Relaxed structures from a DFT study of one Pd atom on free-standing graphene with a divacancy whose 4 rim atoms each carry one H

They can include metastable forms and reference structures, such as a clean host or a free molecule. Learned potentials proposed many of the starting structures, and made any amorphous part.

A slab (C70H4Pd), relaxed in r2SCAN+rVV10:
75
Lattice="14.7285 0 0 -7.3642 12.7552 0 0 0 14" pbc="T T F"
H 13.677 0.143 5.795
H -6.71 11.938 5.883
C 5.426 12.368 6.094
C 5.471 10.979 6.199
C 6.737 10.244 6.252
C 7.974 10.932 6.27
C 11.649 0.35 6.428
C 6.738 8.826 6.411
C 4.262 10.262 6.401
C 5.509 8.133 6.475
C 7.974 8.14 6.497
C 4.277 8.848 6.482
C 3.047 10.983 6.495
C 3.052 12.399 6.531
C 9.199 0.356 6.642
C 6.75 6.02 6.603
C 9.206 6.02 6.645
C 5.517 6.726 6.579
C 7.977 6.724 6.574
C 3.056 8.149 6.595
C 1.827 8.863 6.63
C 9.2 8.855 6.572
C -5.531 10.276 6.557
C 1.821 10.276 6.598
C 6.749 0.362 6.745
C 6.755 1.778 6.746
C 9.211 1.771 6.656
C 11.676 1.767 6.677
C 7.985 2.481 6.693
C 10.452 2.473 6.684
C 7.982 3.898 6.682
C 10.441 3.898 6.721
C 6.755 4.605 6.676
C 9.212 4.604 6.681
C 11.661 4.613 6.748
C -3.072 6.031 6.724
C 4.289 6.026 6.672
C -1.849 6.744 6.748
C 3.062 6.735 6.679
C 10.43 6.734 6.675
C -4.303 8.153 6.665
C -1.855 8.162 6.726
C 0.599 8.159 6.706
C -3.083 8.869 6.708
C -0.626 8.867 6.723
C -0.63 10.285 6.729
C 0.599 10.989 6.676
C 0.606 12.406 6.689
C 5.531 2.491 6.808
C 5.527 3.902 6.752
C 4.296 4.613 6.77
C -0.62 6.04 6.806
C 1.836 6.033 6.779
C 0.604 6.743 6.767
C -3.093 10.294 6.763
C -4.317 11.002 6.787
C -1.854 10.997 6.783
C -1.843 12.412 6.799
C 4.303 0.371 6.909
C 4.303 1.788 6.924
C 12.897 2.49 6.928
C -1.841 3.912 6.853
C 3.075 3.917 6.895
C -0.615 4.622 6.899
C 1.842 4.627 6.896
C 3.084 2.507 7.011
C 0.616 3.927 7
C -4.293 12.425 7.019
C 0.608 2.525 7.23
C 1.935 0.423 7.342
C 1.875 1.804 7.252
C -0.617 1.873 7.267
H 14.092 0.826 7.535
H -6.325 12.647 7.642
Pd 6.906 11.093 8.205

A slab (C70H4Pd), relaxed in r2SCAN+rVV10:
75
Lattice="14.7285 0 0 -7.3642 12.7552 0 0 0 14" pbc="T T F"
H -6.719 11.911 5.216
H 13.711 0.13 5.276
C 7.987 10.871 5.493
C 5.455 12.342 5.54
C 6.762 10.223 5.559
C 5.502 10.954 5.573
C 6.753 8.818 5.774
C -5.527 10.249 5.815
C 4.29 10.243 5.785
C 11.673 0.322 5.869
C 5.526 8.117 5.874
C 7.983 8.12 5.863
C 4.295 8.828 5.876
C 9.21 8.829 5.898
C 3.071 10.959 5.882
C 3.073 12.375 5.932
C 9.215 0.332 6.022
C 9.224 1.747 6.038
C 6.762 5.999 6.003
C 9.216 5.998 6.023
C 5.53 6.708 5.987
C 7.987 6.702 5.96
C 10.442 6.71 6.036
C -4.291 8.128 5.999
C 3.073 8.128 5.99
C -3.071 8.844 6.02
C 1.842 8.84 6.009
C 1.84 10.253 5.97
C 0.615 10.965 6.028
C 0.621 12.382 6.044
C 6.762 0.337 6.087
C 11.692 1.744 6.118
C 6.767 1.754 6.105
C 7.997 2.457 6.067
C 10.463 2.451 6.083
C 5.538 3.878 6.145
C 7.993 3.875 6.066
C 10.451 3.874 6.112
C 6.766 4.583 6.07
C 9.222 4.582 6.065
C 11.672 4.588 6.144
C -3.06 6.007 6.095
C 4.304 6.006 6.088
C -1.836 6.719 6.115
C 3.077 6.714 6.089
C -1.842 8.136 6.065
C 0.614 8.136 6.078
C -0.612 8.844 6.067
C -3.083 10.27 6.052
C -0.615 10.261 6.061
C -4.308 10.978 6.054
C -1.842 10.972 6.09
C -1.833 12.386 6.116
C 4.311 0.343 6.226
C 5.542 2.466 6.176
C 4.308 4.59 6.183
C -0.607 6.013 6.202
C 1.849 6.012 6.194
C 0.618 6.719 6.162
C 4.314 1.76 6.279
C -1.836 3.886 6.294
C 3.088 3.891 6.318
C -0.604 4.6 6.336
C 1.854 4.606 6.337
C -4.287 12.394 6.306
C 3.097 2.477 6.403
C 12.889 2.47 6.42
C 0.629 3.913 6.481
C 1.895 1.76 6.649
C 1.936 0.377 6.663
C 0.636 2.502 6.777
C -0.635 1.846 6.872
H 14.079 0.776 6.994
H -6.313 12.592 6.955
Pd -0.009 2.542 8.784

A slab (C70H4Pd), relaxed in r2SCAN+rVV10:
75
Lattice="14.7285 0 0 -7.3642 12.7552 0 0 0 14" pbc="T T F"
H 13.115 0.005 5.405
H -6.556 11.362 5.404
C 7.958 10.97 6.411
C 5.519 12.378 6.413
C 6.69 10.191 6.455
C 5.478 10.89 6.455
C 6.723 8.813 6.667
C 4.269 10.23 6.668
C 5.499 8.113 6.804
C 7.974 8.135 6.827
C 4.275 8.82 6.805
C 3.057 10.974 6.828
C 11.687 0.353 6.915
C 9.198 8.875 6.939
C -5.539 10.298 6.913
C 3.085 12.404 6.941
C 6.75 6.017 7.021
C 5.518 6.712 6.981
C 7.982 6.734 6.97
C 3.052 8.136 6.982
C 1.834 8.855 7.023
C 1.839 10.28 6.972
C 9.222 0.351 7.1
C 6.759 4.607 7.14
C 4.294 6.019 7.119
C 9.213 6.023 7.086
C 3.064 6.729 7.119
C 10.429 6.74 7.123
C -4.308 8.163 7.098
C 0.608 8.158 7.142
C 0.608 10.991 7.088
C 0.62 12.403 7.125
C 6.754 0.359 7.2
C 11.694 1.738 7.223
C 6.761 1.777 7.222
C 9.226 1.768 7.16
C 7.992 2.482 7.181
C 10.457 2.465 7.216
C 5.534 3.905 7.242
C 7.989 3.894 7.16
C 10.447 3.892 7.221
C 9.22 4.603 7.156
C 11.668 4.615 7.239
C -3.068 6.03 7.199
C -1.843 6.744 7.222
C 0.613 6.746 7.242
C -1.848 8.163 7.181
C -3.083 8.875 7.159
C -0.624 8.867 7.161
C -3.096 10.289 7.215
C -0.626 10.287 7.157
C -4.344 10.998 7.222
C -1.855 10.994 7.222
C -1.839 12.414 7.24
C 5.538 2.489 7.303
C 4.305 4.616 7.262
C -0.615 6.042 7.303
C 1.843 6.037 7.262
Pd 7.319 12.679 7.313
C 4.302 0.373 7.369
C 4.31 1.79 7.436
C -1.829 3.914 7.369
C 3.084 3.929 7.435
C -0.607 4.628 7.436
C 1.859 4.636 7.435
C 12.909 2.496 7.482
C -4.294 12.429 7.481
C 3.095 2.52 7.583
C 0.633 3.941 7.583
C 1.956 0.417 7.912
C 1.898 1.837 7.875
C -0.618 1.903 7.912
C 0.64 2.563 7.875
H 13.967 1.018 8.596
H -6.103 12.604 8.595

A slab (C70H4Pd), relaxed in r2SCAN+rVV10:
75
Lattice="14.7285 0 0 -7.3642 12.7552 0 0 0 14" pbc="T T F"
H 14.218 0.849 5.647
H 7.835 11.851 5.764
C 6.767 1.775 6.048
C -0.56 1.87 5.975
C 5.545 2.491 6.037
C 3.087 3.927 6.047
C 4.304 0.374 6.13
C 6.754 0.358 6.051
C 9.205 0.351 6.108
C 4.317 1.791 6.064
C 9.221 1.764 6.129
C 0.637 2.536 6.15
C 3.105 2.518 6.057
C 7.997 2.477 6.089
C 12.919 2.487 6.143
C 5.539 3.902 6.052
C 7.993 3.893 6.12
C 1.855 4.636 6.133
C 4.31 4.617 6.053
C 6.767 4.601 6.111
C 1.842 6.04 6.133
C 4.297 6.027 6.116
C 3.069 6.735 6.126
C 0.599 8.159 6.143
C 1.827 8.86 6.135
C -0.631 10.284 6.133
C 1.82 10.271 6.133
C 0.598 10.986 6.101
C -1.841 12.41 6.094
C 0.61 12.401 6.072
C 1.891 1.83 6.223
C 11.684 1.758 6.229
C 10.461 2.466 6.177
C -1.828 3.908 6.213
C 0.628 3.943 6.188
C 10.451 3.891 6.186
C -0.608 4.628 6.195
C 9.221 4.598 6.176
C 11.668 4.608 6.23
C -3.067 6.027 6.248
C -0.617 6.045 6.189
C 6.758 6.013 6.19
C 9.214 6.012 6.235
C -1.846 6.746 6.22
C 0.607 6.745 6.157
C 5.524 6.718 6.2
C 3.057 8.146 6.153
C -1.855 8.163 6.208
C 4.277 8.836 6.233
C -0.627 8.867 6.161
C -3.093 10.296 6.243
C -1.856 10.997 6.159
C 3.046 10.972 6.195
C 3.057 12.388 6.196
C 7.982 6.715 6.255
C 10.435 6.728 6.273
C -4.3 8.148 6.308
C 5.508 8.119 6.31
C 7.971 8.125 6.35
C -3.083 8.87 6.254
C 4.256 10.246 6.271
C 7.917 10.91 6.279
C -4.314 11.008 6.318
C -4.288 12.446 6.336
C 11.65 0.329 6.361
C 6.731 8.801 6.437
C 9.199 8.843 6.36
C -5.541 10.265 6.35
C 1.938 0.489 6.543
C 6.71 10.216 6.53
C 5.456 10.944 6.491
C 5.413 12.313 6.674
H 1.069 0.081 7.027
H 13.641 0.027 7.113
Pd 7.74 10.918 8.354

A slab (C70H4Pd), relaxed in r2SCAN+rVV10:
75
Lattice="14.7285 0 0 -7.3642 12.7552 0 0 0 14" pbc="T T F"
H 13.679 0.153 5.334
H -6.74 11.951 5.363
C 7.962 10.907 5.624
C 5.424 12.366 5.601
C 6.737 10.255 5.658
C 5.474 10.981 5.652
C 11.642 0.35 5.923
C 5.499 8.144 5.94
C 6.726 8.847 5.858
C 4.266 8.856 5.941
C -5.556 10.276 5.947
C 4.261 10.269 5.857
C 5.502 6.734 6.046
C 7.959 6.728 6.038
C 7.955 8.146 5.951
C 3.043 8.156 6.045
C 9.181 8.854 6.004
C 1.811 10.281 6.043
C 3.041 10.986 5.951
C 3.042 12.402 5.998
C 9.186 0.358 6.103
C 9.195 1.773 6.125
C 7.964 3.901 6.15
C 6.737 4.608 6.146
C 9.194 4.606 6.143
C 4.274 6.031 6.135
C 6.733 6.025 6.071
C 9.188 6.023 6.102
C 3.047 6.741 6.133
C 10.413 6.736 6.12
C -4.32 8.153 6.099
C -1.87 8.163 6.146
C 0.585 8.163 6.136
C -3.099 8.869 6.126
C -0.641 8.87 6.146
C 1.814 8.868 6.07
C 0.586 10.992 6.119
C 0.592 12.408 6.142
C 6.734 0.364 6.211
C 6.737 1.78 6.218
C 11.662 1.768 6.165
C 7.968 2.483 6.162
C 10.436 2.475 6.157
C 5.508 3.905 6.224
C 10.423 3.9 6.183
C 4.278 4.617 6.238
C 11.644 4.615 6.201
C -3.089 6.033 6.165
C -0.635 6.043 6.24
C 1.821 6.039 6.226
C -1.864 6.746 6.177
C 0.589 6.747 6.201
C -3.111 10.292 6.188
C -0.645 10.289 6.161
C -4.341 10.991 6.221
C -1.87 10.998 6.223
C 5.51 2.492 6.284
C -1.857 3.917 6.311
C -0.632 4.627 6.348
C -1.858 12.413 6.272
C 4.291 0.374 6.421
C 4.283 1.789 6.415
C 12.881 2.497 6.412
C 3.055 3.919 6.369
C 1.825 4.631 6.358
C 3.056 2.509 6.514
C 0.599 3.932 6.463
C -4.311 12.403 6.555
C 0.59 2.533 6.72
C 1.849 1.818 6.782
C -0.64 1.883 6.774
C 1.895 0.413 6.94
H 14.058 0.851 7.078
H -6.401 12.643 7.058
Pd -4.417 12.476 8.666
